Relaxed crystal structures

LiBiSe2 (R-3m), relaxed in r2SCAN+D4:
{"group": "R-3m", "cell": {"a": 4.101, "c": 19.705}, "sites": [["Li", "3a", 0, 0, 0], ["Bi", "3b", 0, 0, 0.5], ["Se", "6c", 0, 0, 0.255]]}

Li4BiSe2Br3 (R-3m), relaxed in r2SCAN+D4:
{"group": "R-3m", "cell": {"a": 3.994, "c": 47.998}, "sites": [["Bi", "3a", 0, 0, 0], ["Br", "6c", 0, 0, 0.1023], ["Li", "6c", 0, 0, 0.1989], ["Se", "6c", 0, 0, 0.2962], ["Li", "6c", 0, 0, 0.4037], ["Br", "3b", 0, 0, 0.5]]}

AlSeBr (P3m1), relaxed in r2SCAN+D4:
{"group": "P3m1", "cell": {"a": 3.809, "c": 6.588}, "sites": [["Al", "1a", 0, 0, 0.2], ["Br", "1a", 0, 0, 0.5395], ["Se", "1b", "1/3", "2/3", 0.0386]]}

Bi2Al5Se8Br5 (P3m1), relaxed in r2SCAN+D4:
{"group": "P3m1", "cell": {"a": 3.895, "c": 43.313}, "sites": [["Se", "1a", 0, 0, 0], ["Bi", "1b", "1/3", "2/3", 0.0469], ["Se", "1c", "2/3", "1/3", 0.0856], ["Br", "1a", 0, 0, 0.1586], ["Al", "1a", 0, 0, 0.21], ["Se", "1b", "1/3", "2/3", 0.234], ["Se", "1a", 0, 0, 0.3128], ["Al", "1b", "1/3", "2/3", 0.3366], ["Br", "1b", "1/3", "2/3", 0.3881], ["Br", "1a", 0, 0, 0.4604], ["Al", "1a", 0, 0, 0.5117], ["Se", "1b", "1/3", "2/3", 0.5357], ["Se", "1a", 0, 0, 0.6146], ["Al", "1b", "1/3", "2/3", 0.6384], ["Br", "1b", "1/3", "2/3", 0.6898], ["Se", "1c", "2/3", "1/3", 0.7661], ["Al", "1a", 0, 0, 0.79], ["Br", "1a", 0, 0, 0.8415], ["Se", "1b", "1/3", "2/3", 0.9143], ["Bi", "1c", "2/3", "1/3", 0.9529]]}

Bi2Al5Se8Br5 (P3m1), relaxed in r2SCAN+rVV10:
{"group": "P3m1", "cell": {"a": 3.891, "c": 42.885}, "sites": [["Se", "1a", 0, 0, 0], ["Bi", "1b", "1/3", "2/3", 0.0474], ["Se", "1c", "2/3", "1/3", 0.0865], ["Se", "1a", 0, 0, 0.1607], ["Al", "1b", "1/3", "2/3", 0.1849], ["Br", "1b", "1/3", "2/3", 0.2369], ["Br", "1a", 0, 0, 0.3083], ["Al", "1a", 0, 0, 0.3602], ["Se", "1b", "1/3", "2/3", 0.3845], ["Se", "1a", 0, 0, 0.4629], ["Al", "1b", "1/3", "2/3", 0.487], ["Br", "1b", "1/3", "2/3", 0.539], ["Se", "1c", "2/3", "1/3", 0.6154], ["Al", "1b", "1/3", "2/3", 0.6396], ["Br", "1b", "1/3", "2/3", 0.6916], ["Br", "1c", "2/3", "1/3", 0.763], ["Al", "1c", "2/3", "1/3", 0.8149], ["Se", "1a", 0, 0, 0.8392], ["Se", "1b", "1/3", "2/3", 0.9134], ["Bi", "1c", "2/3", "1/3", 0.9524]]}
